Relaxed point defects in TiMoRe2 (Fm-3m)

Each is one defect in a periodic cell, named by the atoms that it adds and removes. Nearby atoms may have rearranged, and its site needn't be the most stable one. Unless it was free, the lattice is the bulk crystal's, which may come from another functional.

Cu in place of one Ti atom (CuMo16Re32Ti15), relaxed in r2SCAN:
64
Lattice="-6.2222 6.2222 -6.2222 6.2222 6.2222 -6.2222 6.2222 -6.2222 -6.2222" pbc="T T T"
Re 4.667 4.667 -14.001
Ti 3.113 3.113 -12.444
Mo 6.222 3.111 -12.444
Mo 3.111 6.222 -12.444
Re 1.563 1.563 -10.882
Re 4.666 1.555 -10.889
Re 7.779 1.555 -10.889
Re 1.555 4.666 -10.889
Re 4.667 4.667 -10.888
Re 1.555 7.779 -10.889
Mo 0 0 -9.385
Ti 3.113 0 -9.332
Mo 6.222 0 -9.333
Ti 9.332 0 -9.332
Ti 0 3.113 -9.332
Mo 3.111 3.111 -9.333
Ti 6.222 3.11 -9.335
Mo 0 6.222 -9.333
Ti 3.11 6.222 -9.335
Ti 0 9.332 -9.332
Re 1.555 -1.555 -7.779
Re 4.667 -1.557 -7.777
Re 7.777 -1.557 -7.777
Re -1.555 1.555 -7.779
Re 1.555 1.555 -7.779
Re 4.667 1.557 -7.777
Re 7.777 1.557 -7.777
Re -1.557 4.667 -7.777
Re 1.557 4.667 -7.777
Re 4.66 4.66 -7.785
Re -1.557 7.777 -7.777
Re 1.557 7.777 -7.777
Mo 6.222 -3.162 -6.222
Ti 3.11 -3.11 -6.222
Ti 0 0 -6.222
Mo 3.111 0 -6.222
Ti 6.222 0 -6.222
Ti -3.11 3.11 -6.222
Mo 0 3.111 -6.222
Ti 3.11 3.11 -6.222
Mo 6.222 3.162 -6.222
Mo -3.162 6.222 -6.222
Ti 0 6.222 -6.222
Mo 3.162 6.222 -6.222
Re 4.66 -4.66 -4.66
Re 1.555 -1.555 -4.666
Re 4.667 -1.557 -4.667
Re -1.555 1.555 -4.666
Re 1.555 1.555 -4.666
Re 4.667 1.557 -4.667
Re -4.66 4.66 -4.66
Re -1.557 4.667 -4.667
Re 1.557 4.667 -4.667
Re 4.66 4.66 -4.66
Mo 3.111 -3.111 -3.111
Mo 0 0 -3.06
Ti 3.113 0 -3.113
Mo -3.111 3.111 -3.111
Ti 0 3.113 -3.113
Mo 3.111 3.111 -3.111
Re 1.563 -1.563 -1.563
Re -1.563 1.563 -1.563
Re 1.563 1.563 -1.563
Cu 0 0 0

Cu in place of one Mo atom (CuMo15Re32Ti16), relaxed in r2SCAN:
64
Lattice="-6.2222 6.2222 -6.2222 6.2222 6.2222 -6.2222 6.2222 -6.2222 -6.2222" pbc="T T T"
Re 4.665 4.665 -14.001
Ti 3.111 3.111 -12.388
Mo 6.222 3.111 -12.445
Mo 3.111 6.222 -12.445
Re 1.545 1.545 -10.9
Re 4.678 1.545 -10.9
Re 7.779 1.557 -10.888
Re 1.545 4.678 -10.9
Re 4.678 4.678 -10.9
Re 1.557 7.779 -10.888
Mo 0 0 -9.333
Mo 6.222 0 -9.333
Ti 9.333 0 -9.333
Ti 3.111 0.057 -9.333
Ti 0.057 3.111 -9.333
Cu 3.111 3.111 -9.333
Ti 6.165 3.111 -9.333
Mo 0 6.222 -9.333
Ti 3.111 6.165 -9.333
Ti 0 9.333 -9.333
Re 1.557 -1.557 -7.779
Re 4.665 -1.557 -7.779
Re 7.779 -1.557 -7.779
Re 1.545 1.545 -7.767
Re 4.678 1.545 -7.767
Re -1.557 1.557 -7.779
Re 7.779 1.557 -7.779
Re -1.557 4.665 -7.779
Re 1.545 4.678 -7.767
Re 4.678 4.678 -7.767
Re -1.557 7.779 -7.779
Re 1.557 7.779 -7.779
Ti 3.111 3.111 -6.279
Ti 3.111 -3.111 -6.222
Mo 6.222 -3.111 -6.222
Ti 0 0 -6.222
Mo 3.111 0 -6.222
Ti 6.222 0 -6.222
Ti -3.111 3.111 -6.222
Mo 0 3.111 -6.222
Mo 6.222 3.111 -6.222
Mo -3.111 6.222 -6.222
Ti 0 6.222 -6.222
Mo 3.111 6.222 -6.222
Re 4.665 -4.665 -4.665
Re 1.557 -1.557 -4.665
Re 4.665 -1.557 -4.665
Re -1.557 1.557 -4.665
Re 1.557 1.557 -4.665
Re 4.665 1.557 -4.665
Re -4.665 4.665 -4.665
Re -1.557 4.665 -4.665
Re 1.557 4.665 -4.665
Re 4.665 4.665 -4.665
Mo 3.111 -3.111 -3.111
Mo 0 0 -3.111
Ti 3.111 0 -3.111
Mo -3.111 3.111 -3.111
Ti 0 3.111 -3.111
Mo 3.111 3.111 -3.111
Re 1.557 -1.557 -1.557
Re -1.557 1.557 -1.557
Re 1.557 1.557 -1.557
Ti 0 0 0

Cu in place of one Re atom (CuMo16Re31Ti16), relaxed in r2SCAN:
64
Lattice="-6.2222 6.2222 -6.2222 6.2222 6.2222 -6.2222 6.2222 -6.2222 -6.2222" pbc="T T T"
Mo 3.12 3.118 -15.553
Mo 6.22 6.218 -15.548
Re 1.559 1.558 -13.974
Re 4.673 1.563 -14.001
Re 7.782 1.558 -13.999
Re 1.565 4.671 -14.001
Re 4.675 4.673 -14.003
Re 1.559 7.78 -13.999
Ti 0.016 0.014 -12.431
Ti 6.231 0.004 -12.442
Ti 3.103 3.101 -12.431
Mo 6.225 3.118 -12.448
Ti 0.005 6.229 -12.442
Mo 3.12 6.223 -12.448
Re 4.673 -1.556 -10.882
Re 7.782 -1.553 -10.888
Re 1.559 -1.529 -10.887
Re -1.527 1.558 -10.887
Cu 1.559 1.558 -10.888
Re 4.647 1.558 -10.888
Re 7.782 1.558 -10.887
Re 1.559 4.645 -10.888
Re -1.555 4.671 -10.882
Re 4.673 4.671 -10.892
Re -1.552 7.78 -10.888
Re 1.56 7.78 -10.887
Mo 3.12 -3.108 -9.327
Ti 3.103 0.014 -9.344
Mo 6.225 -0.003 -9.327
Ti 9.332 0.004 -9.333
Mo -3.106 3.118 -9.327
Ti 0.016 3.101 -9.344
Mo 3.121 3.12 -9.326
Ti 6.231 3.112 -9.333
Mo -0.001 6.223 -9.327
Ti 3.114 6.23 -9.334
Mo 6.221 6.219 -9.331
Ti 0.006 9.33 -9.333
Re 1.565 -1.556 -7.774
Re 4.675 -1.558 -7.772
Re -1.555 1.563 -7.774
Re 1.559 1.558 -7.801
Re 4.673 1.553 -7.774
Re -1.556 4.673 -7.772
Re 1.555 4.671 -7.774
Re 4.666 4.665 -7.781
Re 7.777 4.666 -7.779
Re 4.668 7.775 -7.779
Ti 3.11 -3.11 -6.219
Mo 6.22 -3.103 -6.227
Ti 0.005 0.004 -6.216
Mo 3.12 -0.003 -6.222
Ti -3.109 3.108 -6.219
Mo -0.001 3.118 -6.222
Ti 3.113 3.112 -6.216
Mo 6.221 3.114 -6.226
Mo -3.101 6.218 -6.227
Mo 3.116 6.219 -6.226
Re 1.559 -1.553 -4.665
Re -1.552 1.558 -4.665
Re 1.56 1.558 -4.665
Re 4.668 4.666 -4.67
Ti 3.114 0.004 -3.115
Ti 0.006 3.112 -3.115
